Relaxed structures from a DFT study of C on O's site next to interstitial H in SiO2 (P3221)

They can include metastable forms, forms that only their symmetry keeps from distorting, and reference structures, such as a clean host or a free molecule. Many lattices were held, and may come from another functional. Learned potentials proposed many of the starting structures, and made any amorphous part.

A supercell with the defect (1 C, 1 H, 47 O and 24 Si atoms, charge +1), relaxed in r2SCAN:
73
Lattice="0 -8.5203 -5.416 0 8.5203 -5.416 9.8384 0 -5.416" pbc="T T T"
O 8.21 0.592 -13.804
O 6.309 -1.141 -13.258
O 8.761 3.095 -13.265
Si 9.657 -4.26 -12.639
Si 7.262 0 -12.636
Si 9.684 4.245 -12.615
O 8.705 -3.13 -12.002
O 6.325 1.158 -12.011
O 8.735 5.397 -12.002
O 3.198 -0.624 -11.477
O 5.752 3.642 -11.456
O 8.171 -0.616 -11.45
Si 3.741 -1.995 -10.827
Si 8.662 -2.017 -10.829
Si 6.266 2.233 -10.811
Si 8.666 6.514 -10.836
O 7.682 -6.032 -10.177
O 5.208 -1.736 -10.207
O 7.717 2.477 -10.171
O 2.792 2.587 -10.218
O 7.661 -2.518 -9.658
O 0.328 1.783 -9.69
O 5.226 1.758 -9.676
O 7.687 5.996 -9.657
O 2.767 -2.477 -9.617
Si 8.705 -6.532 -9.029
Si 1.274 -2.24 -9.037
Si 6.205 -2.227 -9.043
Si 3.767 2.026 -9.044
Si 8.721 1.962 -9.012
Si 6.244 6.255 -8.993
O 3.187 0.638 -8.455
O 0.768 -3.626 -8.377
O 5.608 -3.592 -8.382
O 8.215 0.556 -8.406
O 5.681 4.884 -8.363
O 3.947 -5.607 -7.876
O 6.269 -1.132 -7.863
O 1.362 -1.149 -7.839
O 3.837 3.105 -7.848
O 8.764 3.074 -7.837
Si 4.823 -4.422 -7.263
Si 2.279 0.044 -7.264
Si 7.244 -0.002 -7.242
Si 4.757 4.256 -7.19
H 2.549 -3.384 -6.882
O 6.335 1.195 -6.669
O 1.419 -7.31 -6.62
O 1.351 1.164 -6.592
O 3.799 5.388 -6.554
C 3.575 -3.233 -6.535
O 0.813 -4.821 -6.067
O 3.281 -0.553 -6.11
O 8.126 -0.622 -6.041
O 5.683 3.645 -6.011
O 0.782 3.658 -6.018
Si 1.326 -6.22 -5.432
Si 6.243 2.24 -5.445
Si 1.316 2.267 -5.406
Si 3.749 -1.849 -5.291
O 0.297 -1.809 -4.783
O 5.244 -1.733 -4.753
O 2.797 2.466 -4.792
O 0.295 6.774 -4.793
O 5.241 1.616 -4.333
O 0.348 1.748 -4.226
O 2.76 -2.395 -4.147
Si 3.793 1.856 -3.679
Si 1.242 -2.25 -3.556
O 3.21 0.487 -3.053
O 0.792 -3.664 -2.948
O 1.263 -1.127 -2.4
Si 2.274 -0.009 -1.818

A supercell with the defect (1 C, 1 H, 47 O and 24 Si atoms, charge +1), relaxed in HSE06:
73
Lattice="0 -8.5203 -5.416 0 8.5203 -5.416 9.8384 0 -5.416" pbc="T T T"
O 8.212 0.605 -13.796
O 6.314 -1.129 -13.27
O 8.766 3.105 -13.276
Si 9.669 -4.26 -12.638
Si 7.267 0.002 -12.637
Si 9.687 4.245 -12.615
O 8.717 -3.14 -11.992
O 6.334 1.151 -12
O 8.738 5.384 -11.988
O 3.204 -0.635 -11.491
O 8.175 -0.628 -11.465
O 5.757 3.633 -11.461
Si 3.737 -2 -10.83
Si 8.66 -2.022 -10.83
Si 6.264 2.228 -10.809
Si 8.659 6.507 -10.834
O 7.665 -6.032 -10.166
O 5.194 -1.736 -10.199
O 7.705 2.477 -10.156
O 2.781 2.588 -10.206
O 7.648 -2.518 -9.673
O 0.312 1.788 -9.702
O 5.215 1.759 -9.686
O 7.672 5.994 -9.664
O 2.753 -2.477 -9.632
Si 8.699 -6.525 -9.03
Si 1.272 -2.234 -9.039
Si 6.202 -2.22 -9.047
Si 3.766 2.03 -9.044
Si 8.72 1.968 -9.011
Si 6.24 6.259 -8.991
O 0.78 -3.614 -8.364
O 5.614 -3.577 -8.373
O 3.195 0.647 -8.446
O 8.223 0.568 -8.395
O 5.685 4.895 -8.351
O 3.963 -5.599 -7.886
O 1.374 -1.141 -7.852
O 6.279 -1.121 -7.878
O 3.844 3.114 -7.858
O 8.779 3.083 -7.845
Si 4.845 -4.427 -7.27
Si 2.29 0.042 -7.265
Si 7.252 -0.003 -7.243
Si 4.762 4.255 -7.189
H 2.555 -3.41 -6.88
O 6.345 1.187 -6.662
O 1.43 -7.316 -6.608
O 1.368 1.154 -6.581
C 3.578 -3.248 -6.528
O 3.805 5.378 -6.546
O 0.826 -4.829 -6.077
O 3.289 -0.575 -6.127
O 8.126 -0.637 -6.05
O 0.785 3.645 -6.031
O 5.682 3.633 -6.019
Si 1.324 -6.223 -5.429
Si 6.238 2.233 -5.446
Si 1.315 2.262 -5.407
Si 3.74 -1.851 -5.281
O 0.282 -1.805 -4.769
O 2.783 2.474 -4.777
O 0.278 6.772 -4.781
O 5.23 -1.742 -4.744
O 5.225 1.612 -4.349
O 2.743 -2.39 -4.153
O 0.336 1.748 -4.239
Si 3.789 1.861 -3.68
Si 1.235 -2.239 -3.551
O 3.21 0.499 -3.046
O 0.791 -3.648 -2.936
O 1.263 -1.114 -2.403
Si 2.279 -0.007 -1.817

A supercell with the defect (1 C, 1 H, 47 O and 24 Si atoms, charge +1), relaxed in PBEsol:
73
Lattice="0 -8.5203 -5.416 0 8.5203 -5.416 9.8384 0 -5.416" pbc="T T T"
O 8.21 0.567 -13.822
O 6.287 -1.152 -13.243
O 8.752 3.074 -13.242
Si 9.65 -4.26 -12.637
Si 7.253 0 -12.637
Si 9.677 4.243 -12.611
O 8.683 -3.121 -12.017
O 6.311 1.175 -12.031
O 8.718 5.409 -12.02
O 3.197 -0.6 -11.463
O 8.161 -0.598 -11.431
O 5.751 3.668 -11.44
Si 3.746 -1.984 -10.826
Si 8.658 -2.014 -10.826
Si 6.273 2.243 -10.814
Si 8.668 6.521 -10.836
O 7.707 -6.018 -10.19
O 5.226 -1.718 -10.22
O 7.741 2.489 -10.189
O 2.813 2.599 -10.232
O 0.351 1.767 -9.676
O 5.248 1.752 -9.659
O 2.786 -2.479 -9.598
O 7.673 -2.535 -9.639
O 7.703 5.987 -9.642
Si 8.714 -6.542 -9.027
Si 1.278 -2.242 -9.034
Si 6.203 -2.231 -9.037
Si 3.775 2.022 -9.043
Si 8.728 1.955 -9.014
Si 6.243 6.249 -8.995
O 3.187 0.619 -8.477
O 0.774 -3.643 -8.384
O 5.584 -3.604 -8.395
O 8.215 0.535 -8.425
O 5.677 4.863 -8.381
O 3.933 -5.632 -7.851
O 1.34 -1.153 -7.824
O 6.254 -1.142 -7.841
O 3.821 3.091 -7.825
O 8.752 3.061 -7.82
Si 4.797 -4.419 -7.251
Si 2.272 0.049 -7.268
Si 7.24 0.001 -7.242
Si 4.752 4.256 -7.187
H 2.508 -3.389 -6.883
O 6.328 1.216 -6.689
O 1.41 -7.293 -6.644
O 1.339 1.186 -6.611
O 3.784 5.401 -6.567
C 3.549 -3.231 -6.538
O 3.28 -0.531 -6.101
O 0.811 -4.799 -6.047
O 8.126 -0.598 -6.022
O 0.782 3.685 -5.994
O 5.685 3.669 -5.992
Si 1.334 -6.214 -5.433
Si 1.325 2.278 -5.405
Si 6.253 2.251 -5.445
Si 3.749 -1.852 -5.303
O 0.309 -1.802 -4.797
O 5.257 -1.727 -4.772
O 2.82 2.48 -4.806
O 0.314 6.78 -4.81
O 5.266 1.607 -4.319
O 0.372 1.737 -4.21
O 2.775 -2.411 -4.136
Si 3.802 1.847 -3.68
Si 1.243 -2.261 -3.558
O 3.209 0.461 -3.078
O 0.79 -3.689 -2.963
O 1.253 -1.142 -2.387
Si 2.271 -0.007 -1.824

A supercell with the defect (1 C, 1 H, 47 O and 24 Si atoms, charge +1), relaxed in RPBE:
73
Lattice="0 -8.5203 -5.416 0 8.5203 -5.416 9.8384 0 -5.416" pbc="T T T"
O 8.195 0.556 -13.837
O 6.281 -1.174 -13.218
O 8.728 3.072 -13.235
Si 9.636 -4.261 -12.641
Si 7.246 -0.001 -12.634
Si 9.667 4.245 -12.616
O 8.672 -3.105 -12.032
O 6.287 1.174 -12.038
O 8.706 5.424 -12.036
O 3.203 -0.581 -11.447
O 8.176 -0.572 -11.422
O 5.755 3.682 -11.434
Si 3.753 -1.977 -10.824
Si 8.675 -2 -10.831
Si 6.271 2.245 -10.813
Si 8.673 6.529 -10.837
O 7.718 -6.006 -10.209
O 5.245 -1.714 -10.23
O 7.75 2.49 -10.204
O 2.817 2.601 -10.243
O 0.358 1.756 -9.66
O 2.801 -2.488 -9.586
O 7.702 -2.528 -9.628
O 5.255 1.746 -9.646
O 7.722 5.975 -9.631
Si 8.708 -6.544 -9.029
Si 1.28 -2.251 -9.036
Si 6.218 -2.239 -9.04
Si 8.723 1.948 -9.012
Si 3.769 2.016 -9.043
Si 6.252 6.241 -8.992
O 3.182 0.602 -8.484
O 0.762 -3.664 -8.407
O 5.614 -3.639 -8.425
O 8.204 0.519 -8.432
O 5.671 4.843 -8.402
O 3.911 -5.622 -7.84
O 1.328 -1.167 -7.81
O 6.237 -1.161 -7.824
O 3.797 3.085 -7.817
O 8.723 3.056 -7.812
Si 4.809 -4.416 -7.261
Si 2.262 0.047 -7.265
Si 7.225 -0.002 -7.237
Si 4.74 4.257 -7.193
H 2.534 -3.382 -6.861
O 1.384 -7.296 -6.65
O 6.301 1.217 -6.695
O 1.319 1.19 -6.617
O 3.77 5.414 -6.58
C 3.57 -3.214 -6.542
O 3.28 -0.511 -6.086
O 0.794 -4.794 -6.038
O 8.122 -0.58 -6.007
O 0.775 3.699 -5.988
O 5.682 3.685 -5.989
Si 1.326 -6.215 -5.432
Si 1.321 2.284 -5.403
Si 6.251 2.259 -5.446
Si 3.766 -1.838 -5.298
O 0.339 -1.792 -4.816
O 5.282 -1.706 -4.778
O 2.825 2.493 -4.813
O 0.33 6.794 -4.822
O 5.276 1.614 -4.302
O 0.379 1.731 -4.196
O 2.8 -2.428 -4.13
Si 3.8 1.853 -3.676
Si 1.256 -2.271 -3.563
O 3.21 0.458 -3.078
O 0.79 -3.707 -2.98
O 1.253 -1.156 -2.379
Si 2.267 -0.008 -1.819
